Relaxed structures: Pnma NiSi(001) on Pnma Ca2SiO4(100)

2 cells of NiSi(001) on 1 of Ca2SiO4(100), with [100] along [001]; the film is strained by +1.3% and −0.7% in the plane and −0.5% along its normal. The learned potential PET-MAD placed the film on the substrate, for up to three pairs of terminations. DFT then relaxed up to 6 Å on each side of the interface, with the rest of the substrate held and the rest of the film rigid, and the same atoms of each slab alone.

The interface (16 Ca, 20 Ni, 32 O and 28 Si atoms), relaxed in r2SCAN+rVV10:
96
Lattice="5.0723 0 0 0 6.7451 0 0 0 50.4" pbc="T T F"
Ca 2.29 5.062 7.689
O 1.528 0.314 8.047
O 1.532 3.062 8.049
Si 2.108 1.687 8.745
O 3.705 1.685 8.947
O 3.593 5.06 9.382
Ca 5.015 0.055 9.818
Ca 5.016 3.319 9.815
O 1.408 1.686 10.261
O 1.275 5.059 10.776
Si 2.891 5.059 10.904
O 3.541 3.753 11.637
O 3.541 6.364 11.639
Ca 2.571 1.687 12.208
Ca 0.053 5.059 12.906
O 1.028 0.372 13.536
O 1.028 3 13.536
Si 0.366 1.686 14.275
O 3.812 1.686 14.317
O 4.046 5.059 14.919
Ca 2.536 0 15.356
Ca 2.536 3.373 15.356
O 1.026 1.686 15.794
O 1.26 5.059 16.395
Si 4.707 5.059 16.437
O 4.044 3.745 17.176
O 4.044 6.373 17.176
Ca 5.019 1.686 17.806
Ca 2.483 5.059 18.493
O 1.508 0.372 19.123
O 1.508 3 19.123
Si 2.17 1.686 19.862
O 3.796 1.686 19.904
O 3.563 5.059 20.506
Ca 0 0 20.943
Ca 0 3.373 20.943
O 1.51 1.686 21.38
O 1.276 5.059 21.982
Si 2.902 5.059 22.024
O 3.564 3.745 22.763
O 3.564 6.373 22.763
Ca 2.59 1.686 23.393
Ca 0.028 5.032 24.095
O 1.001 0.351 24.633
O 1.02 2.996 24.667
Si 0.353 1.671 25.358
O 3.805 1.673 25.478
O 3.996 4.983 26.212
Ca 2.521 6.697 26.491
Ca 2.508 3.334 26.629
O 1.048 1.643 26.848
O 1.242 5.065 27.434
Si 4.739 5.038 27.68
O 4.067 6.393 28.394
O 4.189 3.681 28.499
Ca 0.245 1.548 28.821
Si 3.16 6.717 30.042
Si 3.636 3.553 30.237
Ni 2.106 1.907 30.721
Ni 1.953 4.99 30.812
Ni 4.459 1.607 31.379
Ni 4.443 5.3 31.431
Si 0.773 3.403 31.821
Si 1.03 0.091 31.88
Si 2.791 1.746 32.915
Si 2.791 5.125 32.942
Ni 4.387 0.079 33.517
Ni 4.359 3.426 33.503
Ni 1.83 0.066 34.154
Ni 1.822 3.429 34.156
Si 0.238 1.754 34.741
Si 0.235 5.12 34.725
Si 3.494 0.064 35.693
Si 3.494 3.437 35.693
Ni 1.907 1.75 36.264
Ni 1.907 5.123 36.264
Ni 4.442 1.749 36.943
Ni 4.442 5.122 36.943
Si 0.958 0.063 37.514
Si 0.958 3.436 37.514
Si 2.77 1.752 38.453
Si 2.77 5.125 38.453
Ni 4.35 0.065 39.025
Ni 4.35 3.437 39.025
Ni 1.836 0.065 39.69
Ni 1.836 3.438 39.69
Si 0.267 1.752 40.206
Si 0.267 5.124 40.206
Si 3.505 0.066 41.267
Si 3.505 3.439 41.267
Ni 1.967 1.753 41.712
Ni 1.967 5.125 41.712
Ni 4.549 1.753 42.366
Ni 4.549 5.125 42.366
Si 0.942 0.065 42.73
Si 0.942 3.437 42.73

The strained slab of Pnma NiSi(001) alone (20 Ni and 20 Si atoms), relaxed in r2SCAN+rVV10:
40
Lattice="5.0723 0 0 0 6.7451 0 0 0 25.6" pbc="T T F"
Si 3.068 0.047 6.474
Si 3.71 3.42 6.886
Ni 1.999 1.922 7.118
Ni 1.999 4.917 7.118
Ni 4.454 1.464 7.639
Ni 4.454 5.375 7.639
Si 1.074 0.047 8.192
Si 0.774 3.42 8.192
Si 2.815 1.71 9.233
Si 2.815 5.129 9.233
Ni 4.38 0.047 9.819
Ni 4.316 3.419 9.797
Ni 1.797 3.42 10.437
Ni 1.813 0.047 10.46
Si 0.22 1.737 11.04
Si 0.22 5.102 11.04
Si 3.471 0.047 11.996
Si 3.471 3.42 11.996
Ni 1.884 1.733 12.568
Ni 1.884 5.105 12.568
Ni 4.42 1.732 13.247
Ni 4.42 5.105 13.247
Si 0.935 0.046 13.818
Si 0.935 3.419 13.818
Si 2.747 1.735 14.757
Si 2.747 5.107 14.757
Ni 4.327 0.048 15.329
Ni 4.327 3.42 15.329
Ni 1.813 0.048 15.994
Ni 1.813 3.421 15.994
Si 0.244 1.734 16.509
Si 0.244 5.107 16.509
Si 3.482 0.049 17.571
Si 3.482 3.422 17.571
Ni 1.944 1.735 18.016
Ni 1.944 5.108 18.016
Ni 4.526 1.736 18.67
Ni 4.526 5.108 18.67
Si 0.919 0.048 19.034
Si 0.919 3.42 19.034
